Relaxed structures: amorphous Nb51Ti27Zr22 oxide

A learned potential made each cell by melting and quenching, and DFT then relaxed it at 0 K.

A cell of the glass, with its volume free (Nb16O70Ti8Zr7), relaxed in r2SCAN+rVV10:
101
Lattice="10.9595 0 0 0 10.9595 0 0 0 10.9595" pbc="T T T"
O 4.31 1.908 0.009
O 4.525 7.876 0.027
O 1.053 8.815 0.02
O 1.598 3.413 0.131
O 0.136 5.516 0.106
Nb 5.095 9.503 0.748
O 3.285 10.49 0.704
O 7.607 6.445 0.827
Nb 1.117 6.919 0.843
Ti 8.635 8.069 0.929
O 6.919 9.112 0.987
O 0.691 0.371 1.067
O 9.143 10.064 1.075
O 6.387 4.123 1.243
O 2.723 5.915 1.499
O 5.786 0.482 1.558
Nb 5.24 2.573 1.601
Ti 1.792 10.041 1.62
Nb 7.689 0.236 1.722
O 10.22 7.474 1.668
O 10.883 2.954 2.042
O 3.748 3.408 2.04
O 8.203 1.893 2.213
Zr 1.72 3.93 2.294
O 5.298 6.302 2.316
O 1.937 8.156 2.25
Ti 7.021 5.602 2.492
O 4.484 8.918 2.538
O 0.654 5.633 2.699
Nb 3.717 7.21 2.69
O 8.761 4.72 2.833
O 7.956 7.351 3.138
Ti 9.574 2.878 3.278
O 5.734 2.213 3.411
O 1.911 10.609 3.366
Zr 9.976 6.33 3.493
O 7.587 10.257 3.457
O 10.202 0.919 3.73
O 1.958 2.246 3.696
O 2.578 4.609 4.158
O 6.508 5.245 4.274
O 9.973 8.254 4.338
Nb 0.829 0.626 4.518
O 3.431 7.027 4.527
Nb 8.114 8.807 4.462
O 7.868 2.9 4.798
O 10.474 3.361 4.769
Nb 6.175 2.046 5.249
Nb 2.709 3.044 5.32
O 9.119 5.835 5.273
O 4.253 1.968 5.529
Nb 7.665 4.746 5.618
O 0.768 6.94 5.646
O 0.707 10.016 5.634
O 6.887 8.247 5.73
Nb 2.451 5.967 5.807
O 6.932 0.483 5.973
O 9.096 9.785 5.96
O 1.465 1.751 6.109
O 3.804 4.476 6.329
Nb 10.762 8.504 6.313
O 1.351 4.249 6.367
O 9.977 1.299 6.557
O 6.219 3.422 6.594
Nb 10.784 3.015 6.809
Ti 8.451 0.308 6.978
O 9.187 4.017 7.083
O 7.204 5.883 7.076
O 2.982 6.836 7.311
O 9.252 7.626 7.274
Nb 7.155 8.08 7.689
O 0.524 8.871 8.015
Zr 4.729 3.809 8.138
O 5.407 8.293 8.058
Zr 9.109 5.763 8.231
O 8.091 1.62 8.259
O 4.27 1.772 8.3
O 7.923 9.848 8.314
O 0.122 5.632 8.372
O 0.356 3.013 8.686
O 2.873 4.185 8.836
O 2.966 9.45 9.048
O 5.007 5.681 9.141
Zr 3.781 7.489 9.081
O 7.483 6.953 9.188
Ti 1.205 9.81 9.423
O 10.395 10.94 9.549
O 1.846 0.7 9.566
O 6.181 3.362 9.641
O 8.345 4.528 9.648
Nb 1.283 4.736 9.57
Nb 3.806 0.648 9.687
Ti 7.915 2.467 9.779
O 2.144 6.552 10.03
Ti 8.857 10.238 10.041
O 5.248 10.414 9.99
O 9.177 8.389 10.235
Zr 6.632 5.335 10.322
O 7.682 0.679 10.671
Zr 0.343 1.834 10.716
O 9.477 2.499 10.659

A cell of the glass, with its volume free (Nb16O72Ti9Zr7), relaxed in r2SCAN+rVV10:
104
Lattice="11.0344 0 0 0 11.0344 0 0 0 11.0344" pbc="T T T"
O 9.675 1.93 0.306
Nb 0.526 2.417 0.265
O 8.486 7.987 0.253
Ti 0.559 5.734 0.491
O 8.099 5.104 0.662
O 11.002 9.644 0.765
O 2.194 6.545 0.869
Nb 1.723 10.459 0.861
Nb 6.986 6.625 1.08
O 1.7 3.694 1.185
O 4.265 8.246 1.45
O 8.233 10.601 1.468
O 3.634 10.858 1.52
O 0.555 1.134 1.645
Ti 9.401 9.202 1.563
Zr 5.596 9.962 1.566
O 7.744 2.781 1.68
O 5.44 5.987 1.922
O 10.721 5.702 2.034
O 4.89 3.329 2.155
Zr 9.412 1.118 2.265
O 6.675 8.286 2.255
Zr 9.074 4.639 2.554
Zr 2.941 3.651 2.784
O 1.738 10.154 2.795
O 5.723 0.575 2.918
O 7.921 6.212 2.92
Nb 6.296 2.509 2.956
O 10.146 2.915 3.061
O 9.345 8.21 3.054
O 10.2 10.538 3.152
Nb 4.68 7.261 3.263
Ti 3.416 11.005 3.444
O 3.113 1.764 3.467
O 3.517 5.536 3.521
O 4.579 9.342 3.665
O 7.942 1.283 3.836
O 7.451 3.827 3.974
Ti 7.844 7.808 4.011
O 1.659 4.075 4.404
O 6.017 7.065 4.441
Ti 0.545 10.519 4.384
O 9.838 4.849 4.637
O 7.448 9.539 4.631
Ti 6.758 0.087 4.689
O 0.617 1.204 4.663
O 3.325 7.581 4.788
O 5.685 2.388 4.857
Zr 10.995 3.032 4.963
O 2.486 10.311 5.015
Zr 2.289 5.872 5.257
O 4.898 10.98 5.5
O 8.637 7.23 5.626
Nb 7.636 2.938 5.702
O 0.489 6.656 5.732
Ti 3.845 9.163 5.699
O 9.324 2.329 5.922
O 10.651 9.869 5.87
Nb 9.837 5.972 6.155
O 7.161 0.984 6.279
Nb 5.034 1.499 6.672
O 8.054 4.627 6.651
O 5.375 8.49 6.849
O 3.239 1.857 6.869
O 0.049 4.01 6.913
O 3.002 5.227 6.935
O 2.721 8.728 7.041
O 6.156 3.138 7.231
O 0.742 0.809 7.454
Nb 10.538 10.341 7.677
O 5.293 5.796 8.127
O 9.744 8.533 8.139
O 5.481 0.603 8.202
O 9.991 5.966 8.153
Nb 6.811 4.643 8.327
O 9.041 0.067 8.449
Nb 2.174 1.398 8.521
Nb 5.889 7.768 8.465
Nb 10.656 4.177 8.743
O 3.065 10.866 8.713
Nb 3.066 5.029 8.849
O 7.625 6.43 8.756
Ti 2.48 9.002 8.811
O 7.344 8.902 8.93
O 0.767 9.622 8.897
O 3.082 3.158 9.001
O 8.793 3.722 9.044
O 2.617 7.084 9.209
Zr 7.077 10.974 9.226
O 0.502 2.494 9.264
O 1.247 5.031 9.43
Nb 9.148 7.456 9.44
O 4.464 8.568 9.37
O 6.476 3.997 9.982
O 7.368 1.633 10.228
O 3.993 5.369 10.46
O 10.652 6.912 10.46
O 1.804 0.98 10.604
O 5.878 7.081 10.637
Ti 8.071 3.12 10.752
O 6.036 10.377 10.806
O 10.541 4.165 10.912
Nb 3.701 7.221 10.927
O 2.462 9.091 10.856

A cell of the glass, with its volume free (Nb16O70Ti8Zr7), relaxed in r2SCAN+rVV10:
101
Lattice="11.1494 0 0 0 11.1494 0 0 0 11.1494" pbc="T T T"
Nb 0.631 2.512 0.029
O 1.33 0.745 0.214
O 10.01 1.965 0.203
O 4.08 7.812 0.338
Zr 8.108 9.11 0.288
Nb 0.269 9.012 0.458
O 5.113 5.111 0.595
O 2.619 5.399 0.831
Nb 6.492 1.291 0.957
O 7.662 6.747 1.015
Nb 3.129 0.972 1.135
O 6.323 9.352 1.067
Nb 6.855 4.97 1.363
O 1.015 7.589 1.384
O 2.915 10.103 1.491
O 0.764 3.509 1.564
Nb 4.521 9.18 1.584
O 4.988 0.274 1.662
O 6.799 3.027 1.657
Zr 0.775 5.592 1.793
O 9.944 5.976 1.869
O 11.135 10.051 1.996
O 3.909 2.568 2.239
Zr 3.75 4.55 2.343
O 8.888 8.707 2.285
O 7.535 0.662 2.71
O 2.038 1.01 2.681
O 5.475 5.386 2.994
Ti 8.748 7.039 3.007
O 7.92 5.145 3.084
O 4.631 8.352 3.217
O 2.036 5.297 3.387
Ti 10.614 9.334 3.602
Zr 3.018 1.908 4.132
O 7.264 7.232 4.271
O 10.097 7.553 4.255
Nb 7.752 0.064 4.377
Ti 6.59 5.388 4.427
O 3.701 3.887 4.461
O 0.974 9.49 4.485
O 9.409 10.441 4.523
O 5.034 1.395 4.678
O 6.273 10.1 4.828
Zr 5.47 8.076 5.124
O 6.649 3.778 5.246
O 2.953 0.228 5.302
O 0.43 5.605 5.363
O 1.7 2.716 5.462
Nb 2.144 4.694 5.51
O 7.651 1.412 5.683
O 5.35 6.158 5.686
Ti 4.707 10.931 5.748
O 3.917 9.19 5.841
Nb 5.616 2.547 6.222
Nb 1.86 9.95 6.246
Nb 10.805 6.981 6.401
O 10.281 2.244 6.538
O 3.146 5.826 6.55
O 0.799 0.186 6.646
O 0.874 8.268 6.723
O 9.069 7.63 6.927
O 6.402 8.403 6.955
O 5.156 0.747 7.134
O 4.323 3.514 7.153
Nb 8.644 2.117 7.303
O 1.42 4.19 7.336
Zr 0.933 2.181 7.474
O 8.741 4.093 7.488
O 6.718 2.686 7.731
Ti 4.794 5.478 7.652
O 6.751 5.763 7.664
O 11.046 6.087 8.018
Nb 7.567 7.512 8.048
O 2.643 10.037 7.995
O 8.764 0.383 8.17
O 2.644 1.612 8.459
O 4.608 6.779 8.862
Nb 7.597 4.304 9.012
Ti 1.116 5.135 9.011
O 0.102 0.867 9.151
O 5.652 4.307 9.222
O 8.591 2.534 9.337
O 3.133 4.625 9.303
O 8.533 6.071 9.322
Zr 4.066 2.743 9.444
O 0.61 3.335 9.419
Ti 2.166 11.028 9.457
O 7.537 8.567 9.588
O 1.924 6.746 9.752
Nb 9.494 0.724 9.917
O 1.35 9.493 10.225
O 3.621 0.136 10.425
Nb 3.549 6.319 10.456
O 5.533 1.969 10.677
O 11.072 5.326 10.783
O 9.843 10.215 10.788
O 8.031 4.469 11.027
O 9.89 7.825 11.022
O 7.729 0.266 11.103
O 2.847 2.637 11.074
Ti 9.416 6.028 11.055

A cell of the glass, with its volume free (Nb16O70Ti9Zr6), relaxed in r2SCAN+rVV10:
101
Lattice="10.9708 0 0 0 10.9708 0 0 0 10.9708" pbc="T T T"
Nb 8.178 6.988 0.124
Nb 5.251 2.129 0.212
O 1.031 2.685 0.162
O 0.69 7.006 0.23
Ti 9.295 10.262 0.202
Ti 0.75 0.777 0.295
O 2.95 9.937 0.286
O 10.028 0.921 0.756
O 3.892 5.175 1.126
Zr 2.429 3.681 1.24
Nb 5.147 6.435 1.403
O 5.944 0.819 1.701
O 9.393 6.746 1.684
O 7.057 7.63 1.665
O 8.28 9.791 1.687
Zr 6.168 9.666 1.837
O 1.541 0.323 1.941
O 3.98 2.43 1.903
O 4.529 8.186 1.914
Nb 0.398 6.754 2.129
Zr 2.803 9.465 2.206
O 1.523 5.182 2.369
O 1.929 7.749 2.513
O 1.271 2.816 2.923
O 5.66 5.565 3.031
Ti 8.587 8.156 3.057
O 10.573 8.463 3.061
Ti 4.954 1.52 3.209
O 4.493 10.349 3.178
Ti 1.359 1.144 3.644
O 5.967 2.892 3.664
O 6.93 9.108 3.702
O 10.621 5.736 3.809
O 8.254 6.68 4.005
O 1.94 10.022 4.034
O 3.164 1.331 4.074
Zr 1.197 4.406 4.406
O 10.861 0.509 4.591
Nb 5.473 4.578 4.647
Ti 0.089 9.553 4.619
O 3.508 3.938 4.691
O 9.15 9.234 4.827
Ti 3.812 10.324 5.027
O 7.495 0.686 5.085
Nb 9.069 5.322 5.08
O 5.029 1.148 5.3
O 10.338 3.809 5.311
O 7.405 4.354 5.261
Nb 7.453 9.863 5.456
O 1.487 2.549 5.563
O 1.661 5.993 5.618
O 5.133 6.108 5.63
O 3.335 8.573 5.772
O 5.451 9.671 5.766
Nb 3.515 2.306 5.961
O 0.674 8.681 6.037
O 7.033 7.786 6.095
O 2.827 0.282 6.199
O 5.23 3.295 6.355
Nb 6.853 2.069 6.486
Nb 5.047 7.83 6.527
Nb 10.692 2.041 6.611
O 9.334 6.308 6.576
O 8.839 2.045 6.693
Ti 1.818 7.331 6.726
O 0.308 0.434 7.254
O 7.884 9.627 7.376
O 6.363 0.759 7.545
O 3.546 6.874 7.489
Nb 8.183 7.597 7.696
O 3.092 1.978 7.821
O 2.551 4.327 7.902
O 7.144 6.012 8.002
O 7.102 3.272 8.144
Zr 2.216 10.876 8.078
O 0.243 2.974 8.154
O 5.491 8.383 8.219
O 10.008 8.09 8.314
O 1.263 6.72 8.467
O 4.126 10.367 8.714
O 1.934 9.038 8.885
Zr 6.488 10.189 9
O 4.877 4.949 9.068
Nb 3.18 5.775 9.076
Nb 1.912 3.033 9.184
Nb 6.764 4.66 9.285
O 7.625 8.038 9.483
O 1.604 1.056 9.552
Nb 0.313 8.147 9.67
O 8.164 10.743 9.938
O 5.767 0.953 9.969
Ti 3.882 9.069 9.994
O 8.507 5.413 10.197
O 2.039 4.728 10.292
O 3.661 7.226 10.283
O 3.595 2.732 10.432
O 0.224 10.024 10.521
O 9.59 8.349 10.806
O 5.608 9.407 10.787
O 6.435 3.505 10.935
O 6.263 6.17 10.88

A cell of the glass, with its volume free (Nb16O70Ti8Zr7), relaxed in r2SCAN+rVV10:
101
Lattice="11.1046 0 0 0 11.1046 0 0 0 11.1046" pbc="T T T"
Ti 8.175 3.063 0.146
Nb 7.851 10.504 0.085
O 3.03 1.014 0.206
O 8.995 4.851 0.268
O 5.824 10.924 0.359
O 8 1.228 0.577
O 7.505 8.519 0.624
Zr 5.699 5.197 0.835
O 9.642 9.879 0.794
O 0.934 9.407 0.852
Nb 4.098 10.804 0.907
O 0.862 2.72 0.969
Nb 3.088 7.766 1.029
Nb 1.758 4.519 1.142
O 4.666 6.976 1.295
O 4.125 4.112 1.684
O 2.049 6.396 1.769
O 8.918 3.058 1.973
O 9.199 7.026 2.062
Nb 9.175 5.197 2.171
O 3.574 9.376 2.2
O 7.648 10.464 2.221
O 6.991 5.402 2.269
O 10.333 0.714 2.351
O 10.976 4.782 2.354
Nb 10.983 10.086 2.409
Ti 8.214 8.65 2.452
O 6.184 2.333 2.593
O 3.893 0.739 2.704
Zr 7.943 1.277 2.921
Nb 4.402 2.624 2.897
Zr 11.042 2.625 2.897
O 1.987 3.761 3.046
O 6.946 7.895 3.408
O 9.747 9.167 3.431
O 1.328 10.106 3.571
Ti 3.107 10.227 4.03
O 8.596 4.837 4.067
Ti 7.089 6.217 4.146
O 1.065 1.515 4.225
O 9.295 2.062 4.219
O 4.455 3.162 4.591
Ti 1.61 4.934 4.569
O 2.952 6.061 4.562
O 7.088 0.627 4.72
O 10.992 3.777 4.716
O 5.599 5.654 4.934
O 3.331 8.769 4.879
O 3.468 0.323 5.443
Ti 9.078 3.475 5.427
O 0.473 6.298 5.435
O 8.049 6.752 5.615
O 5.725 8.218 5.843
Nb 0.917 2.309 5.87
O 7.324 3.005 5.854
O 2.122 3.779 5.916
Zr 4.022 7.059 5.97
Zr 5.278 4.061 6.34
Nb 6.848 1.005 6.526
O 10.278 2.288 6.683
O 7.688 10.044 6.804
O 9.416 4.677 6.939
O 5.142 2.072 7.005
O 1.639 1.093 7.064
O 4.064 5.37 7.062
Nb 0.464 7.101 7.055
O 2.272 7.737 7.214
O 9.926 8.039 7.159
Nb 3.614 0.711 7.294
Nb 8.141 5.985 7.309
Ti 6.049 9.014 7.331
O 5.419 10.818 7.259
O 10.36 10.701 7.523
O 6.679 4.973 7.562
O 8.116 1.301 7.794
Nb 9.044 9.58 8.04
O 7.401 7.769 8.068
O 4.58 8.143 8.133
O 0.416 5.799 8.293
O 3.16 10.38 8.385
Zr 10.165 1.432 8.582
O 3.176 1.97 8.802
Nb 2.885 8.564 9.006
O 0.49 2.995 9.081
O 8.867 6.112 9.18
O 0.99 8.911 9.212
O 7.185 9.56 9.534
Zr 10.374 4.714 9.625
O 9.167 2.928 9.697
O 9.581 8.522 9.748
O 9.214 10.966 9.717
O 0.548 0.542 9.986
Nb 7.75 7.596 10.018
Nb 1.933 2.177 10.136
O 2.829 7.149 10.319
O 6.421 6.406 10.429
Ti 11.014 9.861 10.415
O 2.687 3.833 10.709
O 3.545 9.404 10.795
O 6.511 3.591 11.025
O 0.524 5.25 11.011

A cell of the glass, with its volume free (Nb16O70Ti8Zr7), relaxed in r2SCAN+rVV10:
101
Lattice="10.8125 0 0 0 10.8125 0 0 0 10.8125" pbc="T T T"
O 6.814 0.096 0.149
Nb 5.611 1.735 0.244
O 2.622 5.212 0.182
O 7.101 8.46 0.265
O 1.233 2.924 0.518
O 5.126 4.478 0.534
O 9.843 4.128 0.554
O 2.593 0.08 0.7
Zr 8.741 9.817 0.839
O 7.636 5.66 0.908
O 7.158 2.48 1.027
Nb 10.31 2.215 1.057
O 5.198 6.926 1.265
Nb 2.658 1.952 1.645
O 4.625 1.417 1.741
O 10.101 8.685 1.7
Nb 3.229 9.185 1.689
O 9.025 0.778 1.904
Zr 3.749 5.658 1.864
O 2.537 7.393 1.933
Nb 6.874 7.35 1.875
O 0.776 1.225 2.169
O 3.157 3.716 2.319
Nb 9.075 4.974 2.279
O 10.542 6.013 2.288
O 7.646 9.093 2.587
O 4.635 9.61 2.649
O 9.514 3.029 2.678
Nb 7.707 1.967 2.875
O 1.799 9.622 2.944
O 7.176 3.821 3.078
O 8.092 6.472 3.104
Zr 0.4 8.004 3.198
O 6.531 0.559 3.262
O 2.786 1.561 3.546
O 5.918 7.717 3.564
O 1.033 3.844 3.867
O 4.059 5.654 3.929
Ti 6.575 9.674 3.974
Zr 1.096 0.436 4.222
Zr 3.085 3.538 4.431
O 10.626 9.65 4.425
O 4.981 2.963 4.529
O 9.261 4.723 4.452
O 1.377 6.589 4.467
O 10.269 1.557 4.75
O 9.863 7.444 4.821
O 7.758 2.236 4.873
Ti 6.499 3.71 4.932
O 6.501 5.561 4.945
Nb 10.581 3.494 5.112
Ti 8.4 6.346 5.124
O 7.959 10.402 5.138
Nb 5.099 6.962 5.173
O 5.238 9.145 5.311
O 7.586 8.029 5.591
O 2.38 10.454 5.614
Ti 9.281 9.096 5.727
O 1.75 2.36 5.822
O 3.396 7.443 5.946
Ti 8.749 1.078 6.199
O 2.948 4.633 6.189
Nb 1.836 6.293 6.172
Nb 3.996 10.112 6.368
O 0.524 4.603 6.494
O 4.926 0.884 6.639
O 6.278 3.505 6.816
O 8.327 5.891 6.849
O 9.846 10.61 6.766
O 9.693 2.632 6.88
O 5.728 6.902 6.942
O 0.928 7.413 7.346
O 9.229 8.262 7.499
Nb 1.845 3.131 7.564
Ti 7.4 7.34 7.591
O 7.671 1.47 7.819
Ti 5.82 2.145 7.756
O 3.776 3.008 8.062
O 3.68 9.574 8.078
O 1.806 1.407 8.418
O 6.562 9.045 8.376
Ti 9.234 2.628 8.701
O 2.192 4.785 8.71
O 0.149 3.473 8.856
Nb 10.664 8.269 8.877
O 5.132 5.393 9.035
O 8.187 3.955 9.256
O 7.358 6.516 9.263
O 1.275 9.403 9.313
O 4.937 0.517 9.503
O 5.858 3.022 9.499
Zr 2.715 10.786 9.453
Nb 3.874 4.193 9.685
O 10.78 6.695 9.879
O 9.459 9.325 9.878
Nb 5.818 9.552 9.935
Nb 6.764 4.956 10.058
O 9.66 1.537 10.222
Zr 0.72 4.871 10.272
O 3.606 2.433 10.636
O 4.129 9.013 10.652
